Relaxed structures from a DFT study of interstitial H in amorphous In-Ga-Zn oxide (In:Ga:Zn = 1:3:2)

They can include metastable forms and reference structures, such as a clean host or a free molecule. Learned potentials proposed many of the starting structures, and made any amorphous part.

A periodic cell (Ga36HIn12O96Zn24, charge +1), relaxed in r2SCAN:
169
Lattice="12.7676 0 0 0 12.7676 0 0 0 12.7676" pbc="T T T"
O 2.814 0.27 0.005
In 2.964 2.357 -0.001
Ga 2.452 5.877 0.046
O 8.754 6.298 0.214
O 11.344 0.345 0.308
O 3.559 4.398 0.387
Ga 7.205 7.361 0.422
Ga 8.822 4.056 0.51
In 12.368 4.349 0.625
O 5.67 6.313 0.615
O 7.273 9.333 0.654
Zn 9.479 0.392 0.826
O 4.316 9.071 0.807
Ga 8.874 10.174 0.933
O 0.458 8.456 0.964
Ga 2.371 9.146 1.112
Ga 11.737 9.483 1.149
O 6.148 1.152 1.159
Ga 12.553 1.375 1.221
O 8.897 2.133 1.242
O 11.548 6.316 1.315
O 10.015 8.789 1.271
O 6.81 3.972 1.404
O 2.514 7.254 1.452
O 1.225 5.163 1.742
Zn 2.476 12.249 1.672
Ga 5.483 12.327 1.671
Zn 5.775 9.613 1.939
Ga 7.239 2.294 2.015
Zn 4.38 7.086 1.954
O 2.63 2.538 2.131
O 11.901 2.872 2.113
Ga 0.526 6.912 2.052
In 9.581 6.672 2.242
O 0.792 0.348 2.334
O 9.401 4.522 2.327
O 9.118 11.547 2.302
O 7.489 7.168 2.424
O 2.132 10.457 2.386
Ga 2.723 4.309 2.537
H 8.147 11.604 2.545
Zn 6.31 5.343 2.633
O 6.569 11.224 2.676
O 11.755 10.271 2.806
O 4.089 12.546 2.819
O 4.24 5.327 3.045
Ga 10.559 3.433 3.248
O 5.228 8.345 3.32
In 0.668 11.313 3.636
Zn 1.95 1.583 3.664
O 7.094 1.978 3.833
O 0.167 7.569 3.786
Zn 11.295 8.592 3.95
Zn 10.255 11.332 3.93
O 10.118 1.906 4.241
O 9.885 7.258 4.208
Ga 6.823 7.689 4.172
O 1.918 4.599 4.257
O 6.67 5.827 4.509
O 11.414 4.449 4.581
Zn 6.963 11.162 4.612
Ga 3.898 12.092 4.625
O 2.851 7.609 4.702
O 2.088 12.582 4.666
Zn 5.431 1.774 4.772
Zn 3.45 5.775 4.767
O 7.624 9.284 4.772
O 11.858 12.196 4.771
Ga 8.482 1.401 4.873
Ga 4.262 8.717 4.874
O 3.603 2.204 5.038
Ga 0.395 4.034 5.034
O 8.629 12.251 5.003
O 0.654 2.173 5.178
Ga 1.191 8.135 5.22
O 10.624 9.874 5.246
O 3.672 10.354 5.262
O 5.628 12.521 5.345
Zn 10.039 5.699 5.441
O 0.938 9.996 5.522
In 11.595 1.26 5.654
O 5.571 7.899 5.848
O 8.687 4.324 5.922
Ga 6.924 4.785 5.983
In 9.133 8.755 6.115
O 5.776 3.277 6.265
Zn 2.162 1.117 6.415
Ga 3.845 3.373 6.497
O 3.426 5.188 6.631
Ga 2.309 10.924 6.609
In 11.926 10.948 6.58
O 8.41 1.562 6.72
O 0.459 4.614 6.829
O 3.456 12.397 6.809
O 9.824 7.026 6.909
O 1.045 7.403 6.902
Ga 8.813 12.234 6.916
O 10.617 12.597 7.199
Ga 5.24 12.307 7.341
O 11.274 2.37 7.378
Zn 9.33 3.308 7.448
Ga 1.815 5.789 7.372
O 0.876 12.186 7.352
O 8.885 10.334 7.544
Zn 6.739 2.05 7.642
O 6.444 5.675 7.567
Ga 5.76 7.392 7.561
O 2.821 2.485 7.735
O 7.159 12.143 7.711
Ga 12.113 3.855 8.048
O 5.254 10.497 7.954
O 11.783 9.547 8.056
O 2.372 9.878 8.154
O 5.313 1.094 8.393
O 7.072 8.439 8.386
Zn 0.734 8.734 8.373
Ga 7.103 10.353 8.378
O 10.456 4.633 8.451
O 4.293 7.636 8.628
Zn 10.876 0.957 8.853
O 7.626 3.302 8.892
In 10.092 6.678 8.899
Ga 4.015 9.464 8.882
Zn 10.248 10.011 9.099
O 1.86 5.759 9.182
Ga 1.212 12.274 9.175
Ga 6.886 4.984 9.269
In 3.77 1.807 9.544
O 12.593 3.729 9.809
Zn 3.74 6.077 9.793
O 8.204 6.129 9.805
O 2.909 12.595 9.799
O 12.696 0.806 9.93
O 10.143 11.893 9.913
O 9.526 8.455 9.973
O 9.987 2.179 10.097
Ga 7.762 7.931 10.059
O 5.334 4.993 10.237
O 0.711 8.126 10.233
O 7.429 10.583 10.216
O 0.412 11.03 10.229
Zn 10.723 3.998 10.441
Ga 0.55 6.282 10.413
Ga 8.234 2.456 10.489
O 11.419 6.235 10.484
O 4.434 9.839 10.648
Ga 0.614 2.372 10.718
O 2.376 2.678 10.742
Ga 8.494 11.966 10.758
O 7.568 0.776 10.855
Ga 0.588 9.542 11.35
In 11.695 12.074 11.344
O 6.554 8.006 11.422
O 4.856 2.318 11.534
O 3.249 6.841 11.481
In 3.43 11.491 11.54
O 7.714 3.698 11.743
Zn 6.267 10.115 11.727
Zn 4.518 8.154 11.831
Zn 6.004 0.866 11.982
O 0.843 5.458 11.998
Zn 10.548 6.396 12.202
O 11.806 10.161 12.22
In 5.588 4.349 12.279
O 2.081 10.056 12.27
O 10.497 4.268 12.35
O 8.971 11.587 12.503
O 0.504 2.461 12.606
O 5.398 11.743 12.583

A periodic cell (Ga36HIn12O96Zn24, charge +1), relaxed in HSE06:
169
Lattice="12.7676 0 0 0 12.7676 0 0 0 12.7676" pbc="T T T"
O 2.83 0.271 0.007
Ga 2.445 5.877 0.04
O 8.762 6.319 0.216
O 11.355 0.354 0.294
O 3.554 4.397 0.368
Ga 7.21 7.36 0.421
Ga 8.839 4.026 0.512
In 12.371 4.354 0.62
O 5.68 6.309 0.616
O 7.282 9.328 0.655
Zn 9.496 0.385 0.834
O 4.315 9.06 0.823
Ga 8.877 10.171 0.935
O 0.454 8.461 0.97
Ga 2.368 9.149 1.119
O 6.166 1.132 1.17
Ga 12.557 1.384 1.212
O 8.891 2.126 1.242
Ga 11.743 9.494 1.158
O 11.55 6.312 1.314
O 10.027 8.804 1.28
O 6.796 3.96 1.409
O 2.504 7.256 1.443
O 1.225 5.169 1.725
Zn 2.472 12.265 1.679
Ga 5.488 12.317 1.672
Zn 4.372 7.09 1.947
Zn 5.791 9.592 1.945
Ga 7.236 2.293 2.019
Ga 0.522 6.915 2.047
O 2.634 2.54 2.115
O 11.893 2.878 2.095
In 9.578 6.663 2.233
O 0.786 0.359 2.334
O 9.407 4.515 2.316
O 9.115 11.541 2.304
O 7.492 7.165 2.428
O 2.11 10.467 2.377
Ga 2.718 4.309 2.518
H 8.149 11.597 2.543
Zn 6.304 5.345 2.628
O 6.572 11.215 2.674
O 11.765 10.282 2.813
O 4.096 12.527 2.815
O 4.225 5.329 3.033
Ga 10.566 3.436 3.245
O 5.231 8.337 3.331
In 0.669 11.324 3.637
Zn 1.951 1.596 3.664
O 7.096 1.976 3.835
O 0.177 7.579 3.782
Zn 11.295 8.588 3.947
Zn 10.265 11.33 3.93
O 10.117 1.916 4.249
O 1.898 4.586 4.233
O 9.894 7.247 4.186
Ga 6.825 7.682 4.175
O 6.664 5.827 4.513
O 11.413 4.444 4.579
Zn 6.972 11.161 4.605
Ga 3.894 12.076 4.618
O 2.85 7.613 4.718
O 2.095 12.584 4.654
Zn 5.43 1.767 4.781
Zn 3.412 5.771 4.75
O 7.628 9.268 4.789
O 11.864 12.203 4.779
Ga 8.483 1.402 4.873
Ga 4.266 8.709 4.881
O 3.599 2.207 5.045
Ga 0.389 4.03 5.035
O 8.631 12.255 5.002
O 0.641 2.173 5.177
Ga 1.191 8.143 5.219
O 10.632 9.874 5.25
O 3.672 10.345 5.26
O 5.615 12.517 5.34
Zn 10.031 5.71 5.442
O 0.941 10.002 5.521
In 11.59 1.264 5.649
O 8.674 4.345 5.943
O 5.572 7.905 5.858
Ga 6.913 4.793 5.989
In 9.142 8.77 6.119
O 5.769 3.282 6.269
Zn 2.179 1.111 6.407
Ga 3.841 3.372 6.5
O 3.395 5.175 6.617
Ga 2.311 10.916 6.613
In 11.931 10.96 6.575
O 8.401 1.562 6.715
O 0.454 4.609 6.828
O 3.457 12.383 6.803
O 9.833 7.051 6.91
O 1.036 7.403 6.896
Ga 8.813 12.235 6.91
O 10.613 12.597 7.195
Ga 5.238 12.299 7.336
O 11.272 2.367 7.368
Ga 1.799 5.79 7.37
O 0.884 12.177 7.361
Zn 9.326 3.308 7.45
O 8.883 10.336 7.542
Zn 6.73 2.055 7.646
O 6.425 5.679 7.572
Ga 5.761 7.402 7.567
O 2.843 2.47 7.74
O 7.157 12.133 7.687
Ga 12.108 3.848 8.043
O 5.256 10.502 7.969
O 11.796 9.584 8.056
O 2.382 9.87 8.152
O 5.312 1.079 8.395
O 10.462 4.637 8.439
O 7.064 8.448 8.397
Zn 0.732 8.739 8.373
Ga 7.105 10.359 8.383
O 4.302 7.644 8.638
Zn 10.885 0.958 8.854
O 7.606 3.305 8.902
In 10.076 6.667 8.892
Ga 4.02 9.468 8.891
Zn 10.247 10.009 9.091
O 1.846 5.774 9.178
Ga 1.212 12.267 9.18
Ga 6.872 4.987 9.269
In 3.769 1.781 9.542
O 12.593 3.704 9.796
Zn 3.735 6.085 9.798
O 8.193 6.13 9.79
O 2.907 12.582 9.81
O 12.699 0.798 9.935
O 10.151 11.894 9.931
O 9.521 8.445 9.952
O 9.97 2.195 10.071
Ga 7.761 7.928 10.058
O 0.692 8.136 10.239
O 7.437 10.601 10.215
O 5.338 4.999 10.255
O 0.423 11.038 10.251
Zn 10.734 3.996 10.436
Ga 0.542 6.296 10.413
Ga 8.227 2.461 10.489
O 11.413 6.232 10.469
Ga 0.617 2.365 10.717
O 2.381 2.641 10.741
O 4.432 9.846 10.655
Ga 8.503 11.972 10.77
O 7.578 0.78 10.867
In 11.702 12.07 11.346
O 6.563 8.016 11.426
Ga 0.595 9.547 11.36
O 4.859 2.318 11.539
O 3.248 6.843 11.485
In 3.43 11.49 11.55
Zn 6.273 10.119 11.721
O 7.72 3.693 11.756
Zn 4.513 8.16 11.838
Zn 6.011 0.869 11.995
O 0.835 5.467 11.992
Zn 10.554 6.391 12.202
O 11.824 10.174 12.235
O 10.504 4.268 12.35
In 5.589 4.35 12.285
O 2.094 10.049 12.272
O 8.971 11.584 12.51
O 0.5 2.469 12.599
O 5.392 11.739 12.589
In 2.978 2.354 12.758

A periodic cell (Ga36In12O96Zn24), relaxed in r2SCAN:
168
Lattice="12.7676 0 0 0 12.7676 0 0 0 12.7676" pbc="T T T"
Ga 2.476 5.869 0.018
O 8.795 6.337 0.187
O 11.362 0.369 0.293
O 3.591 4.399 0.356
Ga 7.245 7.379 0.419
Ga 8.874 3.994 0.511
In 12.393 4.346 0.605
O 5.713 6.307 0.587
O 4.301 9.032 0.742
O 7.287 9.325 0.689
O 0.465 8.462 0.93
Zn 9.526 0.297 1.013
O 6.183 1.145 1.129
Ga 2.376 9.141 1.075
Ga 11.716 9.48 1.135
Ga 12.584 1.372 1.206
O 8.943 2.119 1.243
Ga 8.812 10.277 1.152
O 11.583 6.319 1.279
O 6.841 3.949 1.396
O 2.522 7.246 1.43
O 9.995 8.831 1.367
Zn 2.493 12.249 1.621
Ga 5.49 12.329 1.631
O 1.249 5.155 1.715
Zn 4.396 7.047 1.911
Zn 5.712 9.559 1.899
Ga 7.279 2.266 2.006
Ga 0.553 6.915 2.021
O 2.646 2.54 2.102
O 11.937 2.872 2.1
In 9.62 6.695 2.209
O 0.828 0.345 2.322
O 9.45 4.53 2.303
O 9.238 11.62 2.347
O 7.517 7.12 2.416
O 2.213 10.457 2.362
Ga 2.737 4.304 2.521
Zn 6.356 5.328 2.618
O 6.405 11.141 2.647
O 11.88 10.231 2.802
O 4.086 12.642 2.762
O 4.263 5.31 3.017
Ga 10.592 3.432 3.234
O 5.234 8.28 3.3
Zn 2.006 1.567 3.643
In 0.741 11.303 3.627
O 7.127 1.993 3.829
O 0.215 7.55 3.768
Zn 10.344 11.341 3.849
Zn 11.338 8.592 3.917
Ga 6.855 7.677 4.144
O 10.155 1.915 4.241
O 1.942 4.614 4.237
O 9.945 7.242 4.185
Zn 7.201 11.185 4.359
O 6.664 5.817 4.505
Ga 3.978 12.069 4.531
O 11.451 4.444 4.568
Zn 3.489 5.776 4.739
O 2.898 7.611 4.737
O 7.695 9.259 4.692
O 2.164 12.568 4.661
Zn 5.46 1.766 4.776
O 11.921 12.194 4.757
Ga 8.516 1.404 4.866
Ga 4.313 8.722 4.862
O 3.628 2.237 5.02
Ga 0.43 4.023 5.014
O 8.672 12.276 5.032
O 0.696 2.165 5.152
Ga 1.224 8.131 5.204
O 10.665 9.885 5.211
O 3.719 10.364 5.227
O 5.648 12.554 5.311
Zn 10.075 5.702 5.42
O 0.983 9.991 5.502
In 11.637 1.25 5.64
O 5.639 7.935 5.839
O 8.72 4.335 5.906
Ga 6.955 4.783 5.974
In 9.171 8.767 6.073
O 5.808 3.281 6.264
Zn 2.24 1.121 6.385
Ga 3.882 3.389 6.487
O 3.459 5.202 6.612
Ga 2.349 10.942 6.578
In 11.954 10.944 6.556
O 8.446 1.585 6.717
O 0.5 4.604 6.81
O 9.842 7.034 6.883
O 1.047 7.397 6.885
Ga 8.837 12.232 6.919
O 3.476 12.397 6.86
O 10.646 12.591 7.197
Ga 1.844 5.795 7.346
O 0.889 12.174 7.334
Ga 5.282 12.307 7.285
O 11.315 2.364 7.36
Zn 9.366 3.308 7.429
Ga 5.803 7.403 7.548
O 8.907 10.329 7.524
Zn 6.775 2.045 7.643
O 6.479 5.683 7.556
O 2.852 2.502 7.718
O 7.19 12.159 7.72
O 5.29 10.494 7.919
Ga 12.15 3.85 8.027
O 11.799 9.539 8.032
O 2.401 9.866 8.114
O 5.335 1.095 8.363
O 10.494 4.639 8.416
O 7.101 8.445 8.391
Zn 0.757 8.743 8.352
Ga 7.129 10.363 8.374
O 4.323 7.635 8.601
Zn 10.902 0.949 8.842
Ga 4.045 9.469 8.846
O 7.654 3.312 8.885
In 10.121 6.686 8.869
Zn 10.273 10.027 9.086
O 1.889 5.762 9.158
Ga 1.217 12.266 9.156
Ga 6.923 4.995 9.258
In 3.792 1.789 9.516
O 12.625 3.726 9.79
Zn 3.773 6.074 9.768
O 8.241 6.139 9.795
O 2.912 12.591 9.785
O 12.716 0.805 9.917
O 10.154 11.892 9.924
O 9.57 8.456 9.951
O 10.015 2.192 10.061
Ga 7.805 7.948 10.058
O 5.373 5.005 10.229
O 0.73 8.13 10.213
O 7.46 10.576 10.212
O 0.403 11.026 10.208
Zn 10.754 4.003 10.413
Ga 0.58 6.285 10.389
Ga 8.265 2.446 10.473
O 11.448 6.225 10.454
O 4.457 9.835 10.612
Ga 0.642 2.366 10.701
O 2.405 2.676 10.714
O 7.584 0.77 10.805
Ga 8.517 11.952 10.81
Ga 0.586 9.542 11.336
O 6.591 8.023 11.416
In 11.7 12.075 11.352
O 4.887 2.319 11.514
O 3.269 6.837 11.452
In 3.456 11.48 11.508
O 7.756 3.685 11.738
Zn 4.555 8.147 11.767
Zn 6.332 10.118 11.753
Zn 6.045 0.867 11.954
O 0.869 5.452 11.969
Zn 10.563 6.387 12.164
O 2.082 10.073 12.246
O 11.804 10.15 12.204
In 5.633 4.344 12.27
O 10.526 4.262 12.328
O 8.927 11.579 12.55
O 5.407 11.745 12.543
O 0.537 2.464 12.588
O 2.823 0.273 12.725
In 2.998 2.358 12.74

A periodic cell (Ga36HIn12O96Zn24, charge -1), relaxed in r2SCAN:
169
Lattice="12.7676 0 0 0 12.7676 0 0 0 12.7676" pbc="T T T"
Ga 2.506 5.86 0.004
O 8.818 6.366 0.188
O 3.643 4.406 0.317
O 11.325 0.309 0.376
Ga 8.871 3.957 0.515
O 5.666 6.413 0.468
Ga 7.263 7.402 0.507
In 12.418 4.332 0.619
O 4.314 9.294 0.688
O 0.509 8.449 0.946
O 7.205 9.335 0.934
O 5.896 1.391 0.995
Zn 9.469 0.233 1.058
Ga 2.417 9.172 1.072
Ga 8.825 10.187 1.144
Ga 12.578 1.344 1.231
O 8.836 2.04 1.213
Ga 11.757 9.46 1.152
O 11.64 6.292 1.288
O 10.033 8.791 1.344
O 6.873 4.01 1.361
O 2.616 7.272 1.401
Ga 5.556 12.42 1.451
Zn 2.542 12.239 1.639
O 1.316 5.168 1.693
Ga 7.16 2.267 1.933
Zn 4.429 6.88 1.943
Ga 0.618 6.916 2.035
H 6.82 11.706 2.007
O 2.611 2.55 2.095
O 11.951 2.855 2.123
Zn 5.583 9.64 2.065
In 9.684 6.639 2.212
O 0.85 0.319 2.327
O 9.476 4.469 2.295
O 7.572 6.947 2.421
O 2.255 10.449 2.408
O 9.084 11.493 2.449
Ga 2.716 4.278 2.614
Zn 6.419 5.222 2.73
O 4.2 12.616 2.657
O 11.913 10.239 2.805
O 4.289 5.206 3.059
O 5.278 8.043 3.234
Ga 10.603 3.392 3.263
Zn 2.05 1.514 3.625
In 0.803 11.317 3.677
O 7.059 1.991 3.767
O 0.363 7.595 3.769
O 5.554 10.511 3.817
Zn 10.406 11.296 3.813
Zn 11.448 8.557 3.964
Ga 6.902 7.61 4.111
Zn 7.41 10.96 4.122
O 10.115 1.866 4.228
O 10.127 7.148 4.158
O 1.904 4.754 4.261
Ga 4.198 11.861 4.384
O 7.962 9.092 4.472
O 11.461 4.369 4.612
O 6.643 5.782 4.563
O 2.345 12.567 4.627
Zn 3.517 5.926 4.716
O 11.925 12.201 4.739
Ga 8.442 1.374 4.813
Zn 5.385 1.839 4.774
O 3.091 7.785 4.761
Ga 4.543 8.974 4.78
O 3.579 2.44 4.988
Ga 0.461 4.012 5.042
O 8.577 12.247 4.993
O 0.717 2.153 5.141
Ga 1.391 8.222 5.193
O 10.693 9.865 5.197
Zn 10.116 5.672 5.439
O 5.439 0.026 5.474
O 0.958 10.033 5.511
O 3.648 10.41 5.475
In 11.636 1.247 5.636
O 5.831 8.106 5.81
O 8.744 4.326 5.915
Ga 6.988 4.777 6.027
In 9.208 8.758 6.086
Zn 2.409 1.205 6.287
O 5.815 3.311 6.299
Ga 3.907 3.523 6.49
O 3.482 5.321 6.593
In 11.92 10.933 6.565
Ga 2.314 11.034 6.646
O 8.405 1.59 6.666
O 0.516 4.621 6.828
O 9.807 7.006 6.886
O 1.095 7.45 6.851
Ga 8.766 12.24 6.88
O 3.304 12.509 7.202
O 10.582 12.588 7.17
Ga 1.851 5.846 7.336
Ga 5.165 12.377 7.334
O 11.323 2.357 7.357
Zn 9.38 3.28 7.428
O 0.757 12.139 7.359
O 6.493 5.747 7.549
Ga 5.81 7.474 7.499
O 8.856 10.328 7.49
Zn 6.754 2.02 7.647
O 2.894 2.617 7.706
O 7.157 12.195 7.739
Ga 12.161 3.846 8.031
O 11.727 9.473 8
O 5.24 10.559 7.97
O 2.325 9.943 8.212
Zn 0.726 8.761 8.342
O 10.509 4.651 8.402
Ga 7.08 10.41 8.385
O 5.353 1.107 8.483
O 4.289 7.674 8.505
O 7.052 8.491 8.452
Zn 10.899 0.919 8.833
O 7.649 3.343 8.864
In 10.132 6.7 8.875
Ga 3.998 9.492 8.855
O 1.894 5.792 9.149
Zn 10.248 10.057 9.073
Ga 6.936 5.042 9.24
Ga 1.202 12.226 9.151
In 3.724 1.813 9.492
Zn 3.781 6.169 9.742
O 12.633 3.71 9.791
O 8.251 6.175 9.806
O 12.675 0.784 9.947
O 9.588 8.475 9.945
O 10.146 11.896 9.945
O 2.82 12.636 9.894
O 10.02 2.222 10.008
Ga 7.819 7.99 10.08
O 5.398 5.123 10.215
O 0.696 8.126 10.209
O 7.46 10.595 10.221
O 0.325 11.002 10.186
Ga 8.279 2.478 10.444
Zn 10.772 4.016 10.415
Ga 0.59 6.282 10.394
O 11.452 6.203 10.463
O 4.424 9.786 10.63
Ga 0.616 2.336 10.724
O 2.368 2.68 10.749
O 7.649 0.798 10.842
Ga 8.514 11.949 10.841
Ga 0.569 9.543 11.325
O 4.878 2.418 11.384
O 3.263 6.882 11.446
In 11.688 12.069 11.385
O 6.691 8.146 11.502
In 3.449 11.464 11.519
O 7.768 3.701 11.721
Zn 6.261 10.142 11.735
Zn 6.004 0.958 11.804
Zn 4.623 8.092 11.901
O 0.888 5.44 11.968
In 5.646 4.395 12.223
Zn 10.565 6.374 12.165
O 11.795 10.136 12.226
O 10.53 4.241 12.342
O 2.016 10.128 12.27
O 5.442 11.847 12.369
O 0.476 2.435 12.6
O 8.939 11.521 12.582
In 3.07 2.36 12.741
O 2.876 0.286 12.755

A periodic cell (Ga36HIn12O96Zn24, charge -1), relaxed in HSE06:
169
Lattice="12.7676 0 0 0 12.7676 0 0 0 12.7676" pbc="T T T"
Ga 2.502 5.863 -0.001
O 8.834 6.421 0.186
O 11.349 0.328 0.342
O 3.636 4.407 0.301
Ga 8.895 3.911 0.517
O 5.698 6.385 0.495
Ga 7.268 7.411 0.506
In 12.42 4.343 0.613
O 4.32 9.255 0.728
O 7.233 9.327 0.925
Zn 9.503 0.231 1.048
O 5.975 1.324 1.01
O 0.507 8.463 0.951
Ga 2.419 9.179 1.087
Ga 8.835 10.204 1.149
Ga 12.587 1.359 1.215
O 8.857 2.041 1.223
Ga 11.766 9.482 1.163
O 11.64 6.295 1.281
O 6.865 3.982 1.366
O 2.597 7.273 1.389
O 10.05 8.819 1.369
Ga 5.55 12.381 1.444
Zn 2.538 12.263 1.648
O 1.309 5.175 1.681
Ga 7.182 2.259 1.948
Zn 4.42 6.917 1.926
Ga 0.612 6.923 2.027
H 6.765 11.558 1.976
O 2.624 2.559 2.085
O 11.941 2.862 2.101
Zn 5.63 9.634 2.074
In 9.678 6.64 2.202
O 0.842 0.338 2.326
O 9.485 4.47 2.278
O 7.58 6.958 2.432
O 2.233 10.468 2.401
O 9.129 11.529 2.417
Ga 2.716 4.29 2.59
Zn 6.404 5.249 2.693
O 4.208 12.598 2.655
O 11.929 10.254 2.814
O 4.274 5.229 3.037
O 5.286 8.043 3.242
Ga 10.606 3.395 3.254
Zn 2.039 1.537 3.624
In 0.802 11.332 3.682
O 7.068 1.977 3.776
O 0.354 7.599 3.761
O 5.529 10.496 3.846
Zn 10.409 11.296 3.807
Zn 11.437 8.56 3.954
O 10.124 7.143 4.139
Ga 6.894 7.594 4.126
O 10.114 1.877 4.236
O 1.895 4.74 4.24
Zn 7.341 10.933 4.274
Ga 4.177 11.853 4.386
O 7.938 9.072 4.548
O 11.46 4.369 4.602
O 6.646 5.769 4.554
O 2.342 12.577 4.613
Zn 3.49 5.929 4.7
O 3.068 7.79 4.734
O 11.927 12.213 4.747
Ga 8.448 1.362 4.817
Zn 5.387 1.828 4.782
Ga 4.525 8.964 4.78
O 3.581 2.435 4.998
Ga 0.455 4.018 5.037
O 8.566 12.237 5.004
O 0.703 2.163 5.135
Ga 1.378 8.23 5.184
O 10.694 9.871 5.199
Zn 10.115 5.681 5.436
O 5.428 0.011 5.473
O 0.951 10.04 5.508
O 3.624 10.401 5.471
In 11.635 1.258 5.626
O 5.786 8.076 5.814
O 8.736 4.35 5.941
Ga 6.978 4.781 6.025
In 9.237 8.763 6.108
Zn 2.431 1.198 6.284
O 5.81 3.314 6.301
Ga 3.904 3.524 6.489
O 3.455 5.312 6.578
In 11.922 10.948 6.556
O 8.401 1.585 6.664
Ga 2.31 11.02 6.657
O 0.508 4.622 6.823
O 1.094 7.455 6.841
O 9.854 7.025 6.895
Ga 8.773 12.243 6.888
O 3.305 12.493 7.196
O 10.582 12.592 7.169
O 11.325 2.359 7.343
Ga 1.837 5.85 7.332
Ga 5.162 12.366 7.335
Zn 9.377 3.279 7.43
O 0.764 12.126 7.368
Ga 5.805 7.474 7.506
O 8.857 10.329 7.493
Zn 6.746 2.026 7.648
O 6.476 5.744 7.551
O 2.919 2.606 7.712
O 7.154 12.18 7.718
Ga 12.156 3.844 8.024
O 11.739 9.514 8.001
O 5.243 10.554 7.975
O 2.334 9.93 8.213
Zn 0.721 8.766 8.342
O 10.512 4.649 8.402
O 7.05 8.492 8.449
Ga 7.083 10.409 8.384
O 5.352 1.094 8.483
O 4.302 7.676 8.53
Zn 10.913 0.926 8.83
O 7.632 3.341 8.872
In 10.109 6.679 8.88
Ga 4.003 9.491 8.86
O 1.879 5.807 9.144
Zn 10.243 10.047 9.072
Ga 6.917 5.035 9.237
Ga 1.203 12.231 9.153
In 3.734 1.802 9.493
Zn 3.776 6.16 9.749
O 12.634 3.692 9.777
O 8.229 6.173 9.792
O 12.684 0.784 9.946
O 9.573 8.459 9.929
O 2.824 12.638 9.888
O 10.007 2.231 9.986
O 10.156 11.893 9.955
Ga 7.806 7.984 10.079
O 5.395 5.101 10.227
O 0.684 8.138 10.218
O 7.469 10.608 10.211
O 0.356 11.017 10.215
Ga 8.275 2.479 10.442
Zn 10.784 4.009 10.414
O 11.449 6.205 10.45
Ga 0.582 6.298 10.393
O 4.415 9.806 10.632
Ga 0.625 2.336 10.719
O 2.377 2.66 10.742
O 7.654 0.799 10.833
Ga 8.523 11.955 10.838
Ga 0.584 9.549 11.341
O 4.88 2.41 11.413
In 11.698 12.065 11.378
O 3.276 6.877 11.451
O 6.675 8.151 11.497
In 3.435 11.48 11.515
O 7.781 3.691 11.734
Zn 6.262 10.153 11.712
Zn 6.019 0.952 11.818
Zn 4.602 8.124 11.892
O 0.884 5.454 11.962
In 5.649 4.394 12.235
Zn 10.578 6.38 12.168
O 11.818 10.152 12.238
O 10.538 4.245 12.341
O 2.044 10.115 12.271
O 5.418 11.84 12.358
O 0.483 2.453 12.591
O 8.937 11.524 12.572
In 3.068 2.366 12.731
O 2.872 0.295 12.753
